Relaxed structures from a DFT study of O on N's site next to a vacancy of N in Si3N4 (P63/m); on the N site with 3 Si at a mean 1.73 Å and the N site with 3 Si at a mean 1.74 Å

They can include metastable forms, forms that only their symmetry keeps from distorting, and reference structures, such as a clean host or a free molecule. Many lattices were held, and may come from another functional. Learned potentials proposed many of the starting structures, and made any amorphous part.

A supercell with the defect (94 N, 1 O and 72 Si atoms, charge -1, net moment 1 μB), relaxed in HSE06:
167
Lattice="0 -13.173 0 11.4082 -6.5865 0 -3.8027 6.5865 11.6245" pbc="T T T"
Si 11.165 -17.097 0.723
N 8.605 -15.356 0.728
Si 5.4 -14.639 0.725
Si 10.013 -14.336 0.733
N 5.252 -12.92 0.725
N 1.356 -11.205 0.715
N 8.993 -11.192 0.736
Si 7.403 -10.481 0.728
N -0.016 -8.795 0.729
N 7.606 -8.768 0.726
N 4.824 -8.743 0.725
Si 1.577 -8.113 0.727
Si 9.197 -8.095 0.725
Si 6.225 -7.699 0.725
N 1.386 -6.398 0.727
N 8.986 -6.373 0.725
Si 4.135 -4.748 0.725
N 1.052 -2.171 0.723
O 3.842 -1.991 0.721
Si 2.431 -1.135 0.719
N 2.886 -4.516 2.144
N 10.349 -17.588 2.177
Si 7.786 -15.86 2.176
N 6.21 -15.126 2.168
N 2.391 -13.37 2.173
N 9.985 -13.382 2.182
Si 5.19 -11.995 2.182
Si 9.837 -11.651 2.184
Si 2.208 -11.644 2.161
N 3.8 -10.964 2.171
N 6.594 -10.981 2.185
Si 4.016 -9.243 2.178
N 2.418 -8.561 2.181
N 10.048 -8.548 2.173
N 6.23 -6.787 2.205
Si 1.432 -5.429 2.169
Si 8.919 -5.425 2.18
N 0.025 -4.394 2.179
N 7.532 -4.389 2.185
Si 0.229 -2.679 2.169
Si 5.874 -5.041 2.254
N 8.608 -15.354 3.626
Si 5.379 -14.697 3.626
Si 10.016 -14.335 3.63
N 5.209 -12.964 3.625
N 1.362 -11.207 3.606
N 8.989 -11.205 3.634
Si -0.23 -10.506 3.622
Si 7.405 -10.495 3.637
N -0.012 -8.791 3.632
N 4.824 -8.754 3.637
N 7.618 -8.785 3.645
Si 1.58 -8.107 3.633
Si 9.205 -8.102 3.628
Si 6.239 -7.735 3.641
N 1.386 -6.389 3.635
N 9.004 -6.378 3.634
Si 3.601 -3.941 3.601
N 1.021 -2.18 3.628
N 3.795 -2.206 3.595
Si 2.425 -1.163 3.616
N 5.177 -4.612 3.781
Si 2.208 -11.66 5.046
Si 5.182 -12.02 5.08
N 3.8 -10.979 5.066
N 6.59 -11.002 5.085
Si 4.012 -9.261 5.084
N 2.423 -8.559 5.086
N -1.419 -6.8 5.086
N 6.217 -6.805 5.114
Si 1.38 -5.433 5.08
Si 8.987 -5.436 5.092
Si -1.591 -5.074 5.086
N -0.005 -4.395 5.088
N 2.77 -4.404 5.082
N 7.613 -4.395 5.119
Si 0.213 -2.681 5.08
Si 7.811 -2.68 5.085
N -1.37 -1.966 5.084
N 6.229 -1.965 5.079
N 2.4 -0.213 5.065
N -1.022 2.172 5.083
Si 6.027 -5.081 5.159
N 8.62 -15.349 6.538
N 5.213 -12.972 6.531
N 1.371 -11.213 6.483
N 8.979 -11.212 6.538
Si -0.214 -10.506 6.541
Si 7.395 -10.506 6.541
N -0.001 -8.786 6.543
N 4.817 -8.766 6.543
Si 1.589 -8.107 6.539
Si 9.199 -8.11 6.54
Si -1.383 -7.747 6.54
N 1.405 -6.381 6.539
N 9.018 -6.387 6.544
Si 3.591 -3.924 6.531
N 1.018 -2.179 6.533
N 3.809 -2.208 6.519
Si 5.396 -1.526 6.535
Si 2.429 -1.168 6.518
N 7.609 -8.793 6.551
Si 6.227 -7.754 6.555
N 5.175 -4.631 6.593
Si 2.222 1.506 7.916
Si 5.181 -12.025 7.984
N 3.81 -10.981 7.958
N 6.587 -11.008 7.99
Si 4.005 -9.266 7.994
N 2.424 -8.549 7.995
N -1.409 -6.795 7.992
N 6.192 -6.806 8.01
Si 1.38 -5.431 7.991
Si -1.594 -5.069 7.992
Si 6.015 -5.079 8.027
N -0.003 -4.39 7.992
N 2.784 -4.412 7.995
N 7.602 -4.398 8.004
Si 0.212 -2.673 7.991
Si 7.818 -2.684 7.993
N -1.378 -1.977 7.994
N 6.237 -1.964 7.99
N 2.415 -0.219 7.96
Si -2.42 1.152 8.001
N -1.033 2.186 7.992
N 1.374 1.975 9.294
Si 1.575 -8.107 9.447
Si -1.38 -7.746 9.445
N 1.404 -6.375 9.447
N -2.438 -4.62 9.442
Si 3.601 -3.91 9.444
N 1.022 -2.166 9.438
N 3.816 -2.199 9.429
Si -2.222 -1.522 9.446
Si 5.403 -1.517 9.446
Si 2.438 -1.149 9.433
N -2.412 0.197 9.445
N 5.199 0.208 9.441
N -2.782 4.408 9.443
Si 7.377 -10.509 9.45
N -0.009 -8.789 9.471
N 4.805 -8.77 9.454
N 7.595 -8.794 9.454
Si 6.214 -7.752 9.461
N 5.184 -4.62 9.471
Si -0.203 2.649 9.472
Si 2.07 1.545 10.821
N 3.728 -10.976 10.893
N 6.548 -11.004 10.894
Si 3.982 -9.273 10.904
N 2.406 -8.539 10.906
N -1.413 -6.783 10.889
N 6.183 -6.797 10.909
Si 1.387 -5.408 10.892
Si -1.595 -5.057 10.892
Si 6.035 -5.066 10.915
N -0.003 -4.377 10.894
N 2.79 -4.393 10.896
N 7.631 -4.394 10.905
Si 0.213 -2.656 10.897
Si 7.834 -2.679 10.903
N -1.384 -1.976 10.897
N 6.245 -1.961 10.901
N 2.428 -0.201 10.87
Si -2.369 1.158 10.91
Si 5.116 1.161 10.895
N -0.917 2.074 10.931
